Relaxed structures from a DFT study of these cases:
- Ni in place of one Cu atom in the top plane of the Cu(110) surface
- Ni in place of one Cu atom 1.2 Å below the Cu(110) surface
- Ni in place of one Cu atom 2.5 Å below the Cu(110) surface
- Ni in place of one Cu atom 3.7 Å below the Cu(110) surface

They can include metastable forms, forms that only their symmetry keeps from distorting, and reference structures, such as a clean host or a free molecule. Many lattices were held, and may come from another functional. Learned potentials proposed many of the starting structures, and made any amorphous part.

A slab (53 Cu and 1 Ni atoms), relaxed in rev-vdW-DF2 with the first 18 atoms held:
54
Lattice="7.6515 0 0 -2.5505 7.2139 0 0 0 23.7" pbc="T T F"
Cu 0 0 5.5
Cu 3.401 1.202 5.5
Cu -0.85 2.405 5.5
Cu 2.551 3.607 5.5
Cu -1.7 4.809 5.5
Cu 1.7 6.012 5.5
Cu 5.526 0.601 6.775
Cu 1.275 1.803 6.775
Cu 4.676 3.006 6.775
Cu 0.425 4.208 6.775
Cu 3.826 5.41 6.775
Cu -0.425 6.613 6.775
Cu 0 0 8.05
Cu 3.401 1.202 8.05
Cu -0.85 2.405 8.05
Cu 2.551 3.607 8.05
Cu -1.7 4.809 8.05
Cu 1.7 6.012 8.05
Cu 5.526 0.602 9.326
Cu 1.275 1.804 9.326
Cu 4.677 3.006 9.328
Cu 0.425 4.208 9.328
Cu 3.827 5.41 9.326
Cu -0.425 6.612 9.326
Cu 0 -0.001 10.607
Cu 3.401 1.202 10.606
Cu -0.849 2.404 10.609
Cu 2.551 3.606 10.606
Cu -1.701 4.809 10.61
Cu 1.701 6.011 10.606
Cu 5.526 0.601 11.882
Cu 1.276 1.804 11.883
Cu 4.679 3.005 11.888
Cu 0.423 4.207 11.888
Cu 3.826 5.408 11.883
Cu -0.424 6.61 11.882
Cu -2.55 7.213 13.144
Cu 3.406 1.201 13.152
Cu -0.848 2.402 13.158
Cu 2.551 3.606 13.154
Cu 5.95 4.809 13.158
Cu 1.696 6.01 13.152
Cu 5.531 0.596 14.466
Cu 1.277 1.797 14.464
Cu 4.685 3.006 14.471
Cu 0.417 4.205 14.471
Cu 3.825 5.414 14.464
Cu -0.429 6.615 14.465
Ni -2.55 7.212 15.547
Cu 3.402 1.201 15.621
Cu -0.841 2.383 15.636
Cu 2.551 3.606 15.621
Cu -1.708 4.828 15.636
Cu 1.699 6.01 15.621

A slab (53 Cu and 1 Ni atoms), relaxed in rev-vdW-DF2 with the first 18 atoms held:
54
Lattice="7.6515 0 0 -2.5505 7.2139 0 0 0 23.7" pbc="T T F"
Cu 0 0 5.5
Cu 3.401 1.202 5.5
Cu -0.85 2.405 5.5
Cu 2.551 3.607 5.5
Cu -1.7 4.809 5.5
Cu 1.7 6.012 5.5
Cu 5.526 0.601 6.775
Cu 1.275 1.803 6.775
Cu 4.676 3.006 6.775
Cu 0.425 4.208 6.775
Cu 3.826 5.41 6.775
Cu -0.425 6.613 6.775
Cu 0 0 8.05
Cu 3.401 1.202 8.05
Cu -0.85 2.405 8.05
Cu 2.551 3.607 8.05
Cu -1.7 4.809 8.05
Cu 1.7 6.012 8.05
Cu 5.526 0.601 9.328
Cu 1.276 1.803 9.326
Cu 4.676 3.005 9.328
Cu 0.425 4.208 9.327
Cu 3.826 5.41 9.328
Cu -0.425 6.612 9.326
Cu 3.401 1.201 10.607
Cu -0.85 2.404 10.606
Cu 2.55 3.606 10.608
Cu -1.7 4.808 10.608
Cu 1.702 6.012 10.606
Cu 5.101 7.213 10.607
Cu 5.527 0.6 11.89
Cu 1.275 1.8 11.883
Cu 4.674 3.003 11.887
Cu 0.426 4.207 11.884
Cu 3.828 5.409 11.888
Cu -0.425 6.612 11.883
Cu 3.405 1.201 13.154
Cu -0.852 2.409 13.151
Cu 2.55 3.609 13.152
Cu 5.952 4.801 13.152
Cu 1.703 6.004 13.151
Cu 5.097 7.21 13.154
Cu 1.272 1.807 14.444
Ni 0.426 4.205 14.406
Cu -0.421 6.602 14.444
Cu 5.527 0.599 14.482
Cu 4.672 3.005 14.483
Cu 3.83 5.405 14.483
Cu 0.014 0.001 15.622
Cu 3.387 1.194 15.622
Cu -0.816 2.429 15.615
Cu 2.503 3.601 15.615
Cu -1.652 4.808 15.616
Cu 1.667 5.981 15.615

A slab (53 Cu and 1 Ni atoms), relaxed in rev-vdW-DF2 with the first 18 atoms held:
54
Lattice="7.6515 0 0 -2.5505 7.2139 0 0 0 23.7" pbc="T T F"
Cu 0 0 5.5
Cu 3.401 1.202 5.5
Cu -0.85 2.405 5.5
Cu 2.551 3.607 5.5
Cu -1.7 4.809 5.5
Cu 1.7 6.012 5.5
Cu 5.526 0.601 6.775
Cu 1.275 1.803 6.775
Cu 4.676 3.006 6.775
Cu 0.425 4.208 6.775
Cu 3.826 5.41 6.775
Cu -0.425 6.613 6.775
Cu 0 0 8.05
Cu 3.401 1.202 8.05
Cu -0.85 2.405 8.05
Cu 2.551 3.607 8.05
Cu -1.7 4.809 8.05
Cu 1.7 6.012 8.05
Cu 5.528 0.601 9.326
Cu 1.275 1.802 9.326
Cu 4.676 3.005 9.325
Cu 0.425 4.209 9.325
Cu 3.826 5.411 9.326
Cu -0.427 6.612 9.326
Cu 0 0 10.619
Cu 3.403 1.2 10.605
Cu -0.85 2.404 10.602
Cu 2.551 3.607 10.604
Cu -1.701 4.809 10.602
Cu 1.698 6.013 10.605
Cu 5.539 0.598 11.884
Cu 1.269 1.793 11.884
Cu 4.679 3.006 11.878
Cu 0.422 4.206 11.878
Cu 3.833 5.42 11.884
Cu -0.437 6.615 11.884
Cu 3.404 1.201 13.138
Cu -0.846 2.396 13.142
Cu 2.551 3.606 13.14
Cu 5.947 4.816 13.142
Cu 1.698 6.011 13.138
Ni -2.55 7.213 13.152
Cu 5.535 0.598 14.443
Cu 1.27 1.794 14.443
Cu 3.831 5.418 14.443
Cu -0.433 6.614 14.443
Cu 4.679 3.004 14.452
Cu 0.423 4.208 14.452
Cu 3.402 1.199 15.605
Cu -0.85 2.409 15.614
Cu 2.551 3.606 15.604
Cu 5.952 4.803 15.614
Cu 1.699 6.013 15.605
Cu -2.55 7.213 15.597

A slab (53 Cu and 1 Ni atoms), relaxed in rev-vdW-DF2 with the first 18 atoms held:
54
Lattice="7.6515 0 0 -2.5505 7.2139 0 0 0 23.7" pbc="T T F"
Cu 0 0 5.5
Cu 3.401 1.202 5.5
Cu -0.85 2.405 5.5
Cu 2.551 3.607 5.5
Cu -1.7 4.809 5.5
Cu 1.7 6.012 5.5
Cu 5.526 0.601 6.775
Cu 1.275 1.803 6.775
Cu 4.676 3.006 6.775
Cu 0.425 4.208 6.775
Cu 3.826 5.41 6.775
Cu -0.425 6.613 6.775
Cu 0 0 8.05
Cu 3.401 1.202 8.05
Cu -0.85 2.405 8.05
Cu 2.551 3.607 8.05
Cu -1.7 4.809 8.05
Cu 1.7 6.012 8.05
Cu 5.524 0.602 9.328
Cu 1.275 1.803 9.331
Cu 4.678 3.004 9.328
Cu 0.426 4.209 9.323
Cu 3.826 5.41 9.328
Cu -0.426 6.611 9.323
Cu 0.007 0.009 10.605
Cu 3.39 1.204 10.606
Cu -0.839 2.401 10.606
Cu 2.544 3.597 10.605
Cu -1.697 4.809 10.601
Cu 1.698 6.011 10.601
Cu 5.524 0.601 11.876
Ni 1.276 1.802 11.865
Cu 4.679 3.003 11.876
Cu 0.429 4.198 11.876
Cu 3.826 5.409 11.876
Cu -0.429 6.62 11.877
Cu 0.008 0.009 13.133
Cu 3.388 1.203 13.134
Cu -0.837 2.4 13.134
Cu 2.544 3.596 13.133
Cu -1.698 4.808 13.141
Cu 1.699 6.01 13.141
Cu 5.525 0.603 14.448
Cu 1.276 1.802 14.429
Cu 4.678 3.001 14.448
Cu 3.826 5.409 14.448
Cu 0.426 4.21 14.454
Cu -0.425 6.608 14.455
Cu 0.002 0.003 15.608
Cu 3.394 1.201 15.609
Cu -0.843 2.404 15.609
Cu 2.549 3.602 15.608
Cu 5.949 4.806 15.613
Cu 1.703 6.013 15.613
